Relaxed point defects in ZnTiCs2S4 (Fddd)

Each is one defect in a periodic cell, named by the atoms that it adds and removes. Nearby atoms may have rearranged, and its site needn't be the most stable one. Unless it was free, the lattice is the bulk crystal's, which may come from another functional.

Ti in place of one Zn atom (Cs12S24Ti7Zn5, charge +2), relaxed in r2SCAN:
48
Lattice="-8.5785 7.0809 0 -8.5785 -7.0809 0 0 7.0809 12.3998" pbc="T T T"
Cs -12.157 -1.768 1.121
Cs -6.427 -1.657 1.12
Cs -9.304 5.202 1.12
S -9.24 0.469 1.84
S -6.492 3.077 1.843
S -9.314 -4.077 1.868
S -14.994 0.545 1.869
S -3.561 0.454 1.857
S -12.168 3.095 1.873
Ti -16.445 1.772 3.092
Ti -13.431 1.778 3.103
Zn -10.649 1.771 3.106
Ti -7.865 1.77 3.1
Zn -5.081 1.769 3.1
Ti -2.3 1.766 3.093
S -12.176 0.461 4.342
S -15.006 3.008 4.323
S -3.554 3.079 4.335
S -9.308 7.611 4.314
S -6.492 0.463 4.357
S -9.234 3.073 4.364
Cs -9.311 -1.658 5.078
Cs -6.42 5.202 5.078
Cs -12.154 5.312 5.081
Cs -10.713 1.781 7.543
Cs -5.018 1.76 7.541
Cs -7.866 8.852 7.631
S -13.636 4.009 8.044
S -2.204 4.01 8.042
S -10.67 6.615 8.044
S -4.949 6.615 8.042
S -7.812 -0.462 8.059
S -7.918 4.005 8.058
Ti -15.014 5.311 9.299
Zn -12.153 5.312 9.301
Ti -9.292 5.313 9.3
Zn -6.426 5.312 9.299
Ti -3.577 5.311 9.3
Zn -0.724 5.311 9.299
S -7.917 6.62 10.54
S -7.812 11.082 10.537
S -10.669 4.01 10.557
S -4.95 4.008 10.557
S -13.639 6.614 10.556
S -2.203 6.611 10.557
Cs -7.865 1.771 10.962
Cs -10.715 8.842 11.06
Cs -5.017 8.862 11.057

Ti in place of one Zn atom (Cs12S24Ti7Zn5, charge +1, atomic moments summing to 0.8 μB), relaxed in r2SCAN:
48
Lattice="-8.5785 7.0809 0 -8.5785 -7.0809 0 0 7.0809 12.3998" pbc="T T T"
Cs -12.155 -1.769 1.19
Cs -6.423 -1.694 1.177
Cs -9.306 5.237 1.177
S -9.311 -4.023 1.847
S -14.996 0.49 1.845
S -9.243 0.476 1.843
S -6.491 3.073 1.843
S -3.543 0.461 1.85
S -12.187 3.089 1.86
Ti -16.444 1.772 3.096
Ti -13.502 1.777 3.1
Zn -10.685 1.776 3.106
Ti -7.865 1.772 3.101
Zn -5.047 1.77 3.099
Ti -2.229 1.768 3.096
S -12.192 0.465 4.346
S -15.004 3.06 4.349
S -3.54 3.075 4.345
S -9.308 7.56 4.341
S -6.49 0.467 4.355
S -9.236 3.07 4.364
Cs -9.311 -1.695 5.02
Cs -6.418 5.236 5.02
Cs -12.154 5.312 5.011
Cs -10.721 1.779 7.504
Cs -5.01 1.762 7.502
Cs -7.866 8.851 7.565
S -13.636 4.01 8.047
S -2.203 4.009 8.046
S -10.67 6.614 8.048
S -4.95 6.615 8.047
S -7.813 -0.464 8.056
S -7.917 4.007 8.055
Ti -15.014 5.31 9.299
Zn -12.153 5.311 9.3
Ti -9.293 5.312 9.3
Zn -6.429 5.311 9.299
Ti -3.577 5.311 9.299
Zn -0.722 5.311 9.299
S -7.917 6.617 10.543
S -7.813 11.084 10.54
S -10.669 4.01 10.552
S -4.951 4.007 10.552
S -13.638 6.612 10.552
S -2.202 6.612 10.552
Cs -7.865 1.77 11.03
Cs -10.722 8.844 11.098
Cs -5.01 8.86 11.096
